Orthorhombic Mn2IrAl2B2 from first principles

Mn2IrAl2B2 was derived from Mn2CoAl2B2 (Cmmm; itself a constructed crystal) by replacing Co by Ir.

We optimised the atoms and lattice with plane-wave PBEsol in GPAW, keeping the symmetry. We then ran r2SCAN (VASP) and OFR2 (VASP) on the result. For comparison we relaxed it with the machine-learned potential SevenNet-0.

Computing times, on virtual CPUs of a shared AMD EPYC server
Method | k-points | One run
PBEsol (GPAW) | 13×13×13 | 13 min on 8 CPUs
r2SCAN (VASP) | 13×13×13 | not given
OFR2 (VASP) | 13×13×13 | not given
SevenNet-0 | n/a | under 1 s on 1 CPU
PBEsol+DMFT (w2dynamics) | 12×12×12 | not given
One run is the wall time to compute the 7-atom cell from scratch, at fixed geometry with those k-points, plus any analysis of its bands, orbitals and charges, which differs between methods. DMFT's k-points and times are for primitive cells, which can have fewer atoms, and one run covers its bands and all the iterations of its loop.

The formation energy's elemental references include antiferromagnetic fcc Mn. OFR2 is an orbital-free form of r2SCAN, made for metals, which takes the density's Laplacian in place of the kinetic energy density. The density of states is a broadened average over interpolated bands, and can be 20% or more from the value at the Fermi level itself. The spins were started parallel, and another order may lie lower.

data_Mn2IrAl2B2
_symmetry_space_group_name_H-M 'Cmmm'
_symmetry_Int_Tables_number 65
_cell_length_a 2.914
_cell_length_b 17.055
_cell_length_c 2.883
_cell_angle_alpha 90
_cell_angle_beta 90
_cell_angle_gamma 90
loop_
_atom_site_label
_atom_site_fract_x
_atom_site_fract_y
_atom_site_fract_z
B1 0 0.2785 0.5
Al1 0 0.4104 0.5
Mn1 0 0.1841 0
Ir1 0 0 0

At 0 K, SevenNet-0 finds it unstable, with imaginary vibration at the zone centre (down to 47i cm⁻¹).

Method | Formation energy (eV/atom) | Spin moment per atom (μB) | Volume per atom (Å³) | Density of states at E_F (states/eV per atom)
PBEsol | −0.611 | 0.14 | 10.24 | 0.50
SevenNet-0 | −0.686 | n/a | 10.50 | n/a
r2SCAN | n/a | 0.47 | n/a | 0.50
OFR2 | n/a | 0.16 | n/a | 0.42

It has no band gap in PBEsol, and the states at the Fermi level are mainly Mn d. Dynamical mean-field theory (PBEsol+DMFT in w2dynamics; U = 6 eV and J = 0.76 eV on Mn d) describes the paramagnet at 600 K. Such results depend on U and J. The paramagnet is a metal whose quasiparticles are damped, so its mass enhancement is rough. It has a mass enhancement of 1.8 and no large unscreened d moment.